Relaxed structures: R32 Ni3Se2(10-11) on Fm-3m TiN(100)

1 cell of Ni3Se2(10-11) on 2 of TiN(100), with [01-1-1] along [001]; the film is strained by +1.6% and +0.4% in the plane and −0.8% along its normal. The learned potential PET-MAD placed the film on the substrate, for up to three pairs of terminations. DFT then relaxed up to 6 Å on each side of the interface, with the rest of the substrate held and the rest of the film rigid, and the same atoms of each slab alone.

The interface (12 N, 9 Ni, 6 Se and 12 Ti atoms), relaxed in r2SCAN+rVV10:
39
Lattice="2.9929 2.9929 0 -2.9929 2.9929 0 0 0 38.4" pbc="T T F"
N -2.991 2.993 7.508
N 0.001 2.993 7.508
Ti -1.496 4.487 7.691
Ti 1.497 4.487 7.691
Ti -0.002 2.991 9.692
Ti 2.991 2.991 9.692
N -1.497 4.488 9.672
N 1.496 4.488 9.672
Ti 1.494 1.496 11.772
N 0 2.992 11.801
Ti 1.494 4.489 11.772
N 0 5.984 11.801
N 1.494 1.495 13.887
Ti -0.002 2.99 13.918
Ti 2.991 2.992 13.925
N 1.495 4.488 13.874
Ti -1.49 4.492 15.997
Ti 1.493 4.486 15.999
N -2.993 2.992 16.065
N -0.002 2.99 16.062
N 1.48 4.473 18.043
Ti 0.012 2.99 18.146
Ti 2.99 2.993 18.084
N -1.49 4.493 18.174
Ni 1.558 1.607 20.134
Se -0.67 2.418 20.607
Ni 0.928 3.8 21.484
Ni 0.206 1.547 22.53
Se -0.563 5.305 22.514
Se -0.646 2.296 24.587
Ni -1.358 4.541 24.602
Ni 0.875 3.769 25.634
Ni 0.126 1.546 26.668
Se -0.582 5.288 26.687
Se -0.742 2.274 28.707
Ni -1.381 4.555 28.723
Ni 0.769 3.727 29.807
Ni 0.072 1.34 30.633
Se -0.769 5.201 30.938

The strained slab of R32 Ni3Se2(10-11) alone (9 Ni and 6 Se atoms), relaxed in r2SCAN+rVV10:
15
Lattice="2.9929 2.9929 0 -2.9929 2.9929 0 0 0 24" pbc="T T F"
Se -0.461 2.186 6.702
Ni -1.285 4.342 6.986
Ni 0.998 3.709 7.82
Ni 0.171 1.534 8.893
Se -0.481 5.255 8.926
Se -0.637 2.284 10.944
Ni -1.355 4.532 10.968
Ni 0.886 3.758 12.003
Ni 0.138 1.535 13.036
Se -0.571 5.277 13.056
Se -0.73 2.263 15.075
Ni -1.37 4.544 15.091
Ni 0.781 3.716 16.176
Ni 0.084 1.329 17.002
Se -0.758 5.19 17.307
